Relaxed structures: Im-3m Na(110) on Fd-3m HfMo2(111)

8 cells of Na(110) on 4 of HfMo2(111), with [3-31] along [1-21]; the film is strained by +2.4% and −3.0% in the plane and +0.5% along its normal. The learned potential PET-MAD placed the film on the substrate, for up to three pairs of terminations. DFT then relaxed up to 6 Å on each side of the interface, with the rest of the substrate held and the rest of the film rigid, and the same atoms of each slab alone.

The interface (Hf24Mo48Na32), relaxed in r2SCAN+rVV10:
104
Lattice="0 9.2288 0 -10.6565 0 0 0 0 35.84" pbc="T T F"
Hf -7.987 1.548 6.547
Hf -2.659 1.548 6.547
Hf -10.652 6.162 6.547
Hf -5.323 6.162 6.547
Mo -10.648 0.002 6.963
Mo -5.319 0.002 6.963
Mo -7.983 4.616 6.963
Mo -2.655 4.616 6.963
Hf -10.647 3.083 7.479
Hf -5.319 3.083 7.479
Hf -7.983 7.697 7.479
Hf -2.655 7.697 7.479
Mo -9.319 0.77 9.079
Mo -6.655 0.77 9.083
Mo -3.991 0.77 9.079
Mo -1.327 0.77 9.083
Mo -7.989 3.074 9.082
Mo -2.66 3.074 9.082
Mo -9.32 5.385 9.083
Mo -6.655 5.384 9.079
Mo -3.991 5.385 9.083
Mo -1.327 5.384 9.079
Mo -10.653 7.688 9.082
Mo -5.325 7.688 9.082
Hf -10.654 3.079 10.708
Hf -5.326 3.079 10.708
Hf -7.99 7.694 10.708
Hf -2.662 7.694 10.708
Mo -7.992 1.537 11.231
Mo -2.664 1.537 11.231
Mo -5.328 6.151 11.231
Mo 0 6.151 11.231
Hf -5.328 0 11.774
Hf 0 0 11.774
Hf -7.992 4.614 11.774
Hf -2.664 4.614 11.774
Mo -7.995 0.009 13.42
Mo -2.664 0.013 13.417
Mo -9.314 2.317 13.419
Mo -6.667 2.305 13.415
Mo -3.99 2.321 13.419
Mo -1.338 2.307 13.405
Mo -10.655 4.628 13.41
Mo -5.33 4.63 13.406
Mo -9.331 6.934 13.429
Mo -6.656 6.923 13.424
Mo -4.007 6.94 13.426
Mo -1.327 6.926 13.418
Hf -10.654 0.008 15.038
Hf -7.99 4.629 15.044
Hf -2.672 4.644 15.023
Hf -5.331 0.015 15.053
Mo -10.639 3.094 15.553
Mo -5.303 3.088 15.555
Mo -8.014 7.695 15.59
Mo -2.684 7.717 15.582
Hf -7.977 1.54 16.217
Hf -2.663 1.56 16.204
Hf -5.344 6.182 16.212
Hf -0.007 6.164 16.216
Mo -10.654 1.542 17.629
Mo -6.619 3.825 17.638
Mo -1.345 3.826 17.606
Mo -5.313 1.499 17.703
Mo -3.901 3.991 17.721
Mo -8.045 6.077 17.733
Mo -2.699 6.14 17.697
Mo -6.708 8.422 17.694
Mo -1.298 8.416 17.68
Mo -9.171 3.92 17.767
Mo -9.476 8.565 17.777
Mo -4.118 8.614 17.775
Na -2.693 1.97 19.832
Na -5.146 6.189 19.797
Na -0.222 5.558 19.934
Na -9.686 1.516 20.491
Na -7.336 3.876 20.634
Na -5.786 0.525 20.654
Na -8.382 7.506 20.704
Na -2.214 8.083 20.695
Na -2.532 5.534 23.404
Na -1.225 2.046 23.534
Na -5.143 3.18 23.503
Na -9.273 4.47 23.564
Na -6.471 6.682 23.602
Na -10.562 7.922 23.623
Na -7.865 0.973 23.692
Na -3.886 8.997 23.725
Na -5.863 0.391 26.587
Na -9.859 1.545 26.587
Na -3.199 2.698 26.587
Na -7.195 3.852 26.587
Na -0.535 5.005 26.587
Na -4.531 6.159 26.587
Na -8.527 7.313 26.587
Na -1.867 8.466 26.587
Na -7.861 0.972 29.558
Na -1.2 2.126 29.558
Na -5.197 3.279 29.558
Na -9.193 4.433 29.558
Na -2.533 5.586 29.558
Na -6.529 6.74 29.558
Na -10.525 7.894 29.558
Na -3.865 9.047 29.558

The strained slab of Im-3m Na(110) alone (Na32), relaxed in r2SCAN+rVV10:
32
Lattice="0 9.2288 0 -10.6565 0 0 0 0 22.4" pbc="T T F"
Na -5.898 0.397 6.782
Na -9.891 1.552 6.798
Na -3.244 2.7 6.792
Na -7.228 3.856 6.794
Na -0.573 5.005 6.795
Na -4.561 6.174 6.807
Na -8.563 7.325 6.805
Na -1.896 8.475 6.772
Na -7.881 0.999 9.709
Na -1.226 2.164 9.709
Na -5.221 3.31 9.711
Na -9.216 4.464 9.713
Na -2.557 5.611 9.712
Na -6.554 6.778 9.72
Na -10.566 7.928 9.71
Na -3.885 9.071 9.702
Na -5.869 0.444 12.657
Na -9.866 1.597 12.657
Na -3.205 2.751 12.657
Na -7.201 3.905 12.657
Na -0.541 5.058 12.657
Na -4.537 6.212 12.657
Na -8.534 7.365 12.657
Na -1.873 8.519 12.657
Na -7.867 1.025 15.628
Na -1.207 2.178 15.628
Na -5.203 3.332 15.628
Na -9.199 4.485 15.628
Na -2.539 5.639 15.628
Na -6.535 6.793 15.628
Na -10.531 7.946 15.628
Na -3.871 9.1 15.628

The interface (Hf24Mo48Na32), relaxed in r2SCAN+rVV10:
104
Lattice="0 9.2288 0 -10.6565 0 0 0 0 35.84" pbc="T T F"
Mo -9.368 0.737 6.688
Mo -6.612 0.738 6.688
Mo -4.04 0.737 6.688
Mo -1.284 0.738 6.688
Mo -7.995 3.127 6.697
Mo -2.667 3.127 6.697
Mo -9.277 5.352 6.688
Mo -6.704 5.351 6.688
Mo -3.948 5.352 6.688
Mo -1.375 5.351 6.688
Mo -5.331 7.741 6.697
Mo -0.003 7.741 6.697
Hf -5.329 3.077 8.162
Hf -0.001 3.077 8.162
Hf -7.993 7.692 8.162
Hf -2.665 7.692 8.162
Mo -7.992 1.537 8.743
Mo -2.664 1.537 8.743
Mo -5.328 6.152 8.743
Mo 0 6.152 8.743
Hf -5.33 0 9.281
Hf -0.002 0 9.281
Hf -7.995 4.615 9.281
Hf -2.666 4.615 9.281
Mo -9.325 2.306 10.881
Mo -6.659 2.306 10.882
Mo -3.997 2.306 10.881
Mo -1.331 2.306 10.882
Mo -5.33 4.61 10.88
Mo -0.002 4.61 10.88
Mo -9.323 6.921 10.882
Mo -6.661 6.92 10.881
Mo -3.995 6.921 10.882
Mo -1.333 6.92 10.881
Mo -7.994 9.224 10.88
Mo -2.666 9.224 10.88
Hf -5.328 0 12.499
Hf 0 0 12.499
Hf -7.992 4.614 12.499
Hf -2.664 4.614 12.499
Mo -10.655 3.071 13.047
Mo -7.988 7.696 13.042
Mo -2.672 7.693 13.04
Mo -5.328 3.076 13.057
Hf -7.991 1.54 13.61
Hf -2.67 1.543 13.603
Hf -0.002 6.149 13.578
Hf -5.326 6.15 13.603
Mo -5.336 1.539 15.231
Mo -0.004 1.543 15.216
Mo -9.328 3.843 15.213
Mo -6.663 3.84 15.227
Mo -4.006 3.842 15.232
Mo -1.339 3.843 15.2
Mo -7.99 6.147 15.19
Mo -2.669 6.151 15.201
Mo -9.325 8.454 15.192
Mo -6.66 8.454 15.22
Mo -3.998 8.465 15.216
Mo -1.341 8.462 15.183
Hf -0.013 6.138 16.72
Hf -8.011 1.521 16.825
Hf -2.668 1.549 16.806
Hf -5.318 6.151 16.801
Mo -8.037 4.598 17.398
Mo -2.698 4.641 17.401
Mo -10.641 9.219 17.351
Mo -5.345 9.188 17.401
Hf -8.048 7.63 17.723
Hf -2.591 7.711 17.722
Hf -5.358 3.064 17.792
Hf -0.047 3.114 17.754
Na -6.287 5.602 20.044
Na -10.345 6.107 19.96
Na -3.817 0.931 20.088
Na -8.338 2.921 20.168
Na -6.99 0.026 20.344
Na -0.391 0.378 20.352
Na -2.325 3.717 20.355
Na -3.519 6.827 20.659
Na -10.566 3.418 23.135
Na -6.422 2.376 23.179
Na -7.964 5.818 23.183
Na -9.142 0.034 23.341
Na -1.186 6.934 23.322
Na -2.547 1.092 23.401
Na -3.917 4.616 23.417
Na -5.284 8.108 23.395
Na -0.552 0.594 26.265
Na -4.548 1.747 26.265
Na -8.544 2.901 26.265
Na -1.884 4.054 26.265
Na -5.88 5.208 26.265
Na -9.876 6.361 26.265
Na -3.216 7.515 26.265
Na -7.212 8.669 26.265
Na -9.21 0.021 29.236
Na -2.55 1.174 29.236
Na -6.546 2.328 29.236
Na -10.542 3.482 29.236
Na -3.882 4.635 29.236
Na -7.878 5.789 29.236
Na -1.218 6.942 29.236
Na -5.214 8.096 29.236

The interface (Hf24Mo48Na32), relaxed in r2SCAN+rVV10:
104
Lattice="0 9.2288 0 -10.6565 0 0 0 0 35.84" pbc="T T F"
Mo -5.329 0.01 6.551
Mo -0.001 0.01 6.551
Mo -7.993 4.624 6.551
Mo -2.665 4.624 6.551
Hf -10.652 3.092 7.012
Hf -5.323 3.092 7.012
Hf -7.988 7.706 7.012
Hf -2.659 7.706 7.012
Mo -9.305 0.783 8.478
Mo -6.668 0.783 8.481
Mo -3.977 0.783 8.478
Mo -1.34 0.783 8.481
Mo -7.988 3.063 8.479
Mo -2.66 3.063 8.479
Mo -9.333 5.397 8.481
Mo -6.641 5.397 8.478
Mo -4.004 5.397 8.481
Mo -1.313 5.397 8.478
Mo -10.652 7.678 8.479
Mo -5.324 7.678 8.479
Hf -10.654 3.08 10.121
Hf -5.325 3.08 10.121
Hf -7.99 7.695 10.121
Hf -2.661 7.695 10.121
Mo -7.99 1.539 10.642
Mo -2.662 1.539 10.642
Mo -10.654 6.153 10.642
Mo -5.326 6.153 10.642
Hf -10.655 0.003 11.204
Hf -5.327 0.003 11.204
Hf -7.991 4.617 11.204
Hf -2.663 4.617 11.204
Mo -7.992 0 12.817
Mo -2.664 0 12.817
Mo -9.324 2.307 12.817
Mo -6.66 2.307 12.817
Mo -3.996 2.307 12.817
Mo -1.332 2.307 12.817
Mo -5.328 4.614 12.817
Mo 0 4.614 12.817
Mo -9.324 6.922 12.817
Mo -6.66 6.922 12.817
Mo -3.996 6.922 12.817
Mo -1.332 6.922 12.817
Hf -7.994 4.604 14.454
Hf -2.664 4.613 14.459
Hf -5.331 9.225 14.462
Hf 0.001 9.224 14.464
Mo -5.329 3.077 14.969
Mo -0.002 3.078 14.971
Mo -7.993 7.683 14.975
Mo -2.665 7.696 14.977
Hf -7.994 1.528 15.527
Hf -2.666 1.544 15.522
Hf -5.329 6.155 15.515
Hf -0.002 6.152 15.52
Mo -7.995 6.066 17.122
Mo -2.666 6.126 17.15
Mo -10.648 1.528 17.165
Mo -5.34 1.528 17.173
Mo -9.308 3.84 17.183
Mo -6.684 3.842 17.174
Mo -3.979 3.877 17.184
Mo -1.364 3.882 17.192
Mo -9.336 8.454 17.195
Mo -6.646 8.46 17.191
Mo -4.034 8.503 17.18
Mo -1.297 8.501 17.181
Hf -8 1.458 18.53
Hf -2.66 1.559 18.511
Hf -5.328 6.177 18.5
Hf -0.012 6.172 18.508
Na -2.751 4.578 20.122
Na -10.574 0.088 20.174
Na -5.358 0.051 20.179
Na -7.998 7.098 20.21
Na -2.625 7.672 20.195
Na -10.257 3.381 20.291
Na -5.923 3.392 20.28
Na -2.712 1.718 21.856
Na -5.583 6.187 22.655
Na -7.538 0.419 22.861
Na -10.303 7.12 22.928
Na -8.433 4.104 23.212
Na -1.997 4.79 23.456
Na -0.16 1.517 23.58
Na -5.025 2.705 23.638
Na -3.232 8.321 23.618
Na -9.277 0.917 26.278
Na -2.616 2.071 26.278
Na -6.612 3.224 26.278
Na -10.609 4.378 26.278
Na -3.948 5.531 26.278
Na -7.944 6.685 26.278
Na -1.284 7.839 26.278
Na -5.28 8.992 26.278
Na -7.278 0.344 29.25
Na -0.618 1.498 29.25
Na -4.614 2.651 29.25
Na -8.61 3.805 29.25
Na -1.95 4.959 29.25
Na -5.946 6.112 29.25
Na -9.942 7.266 29.25
Na -3.282 8.419 29.25
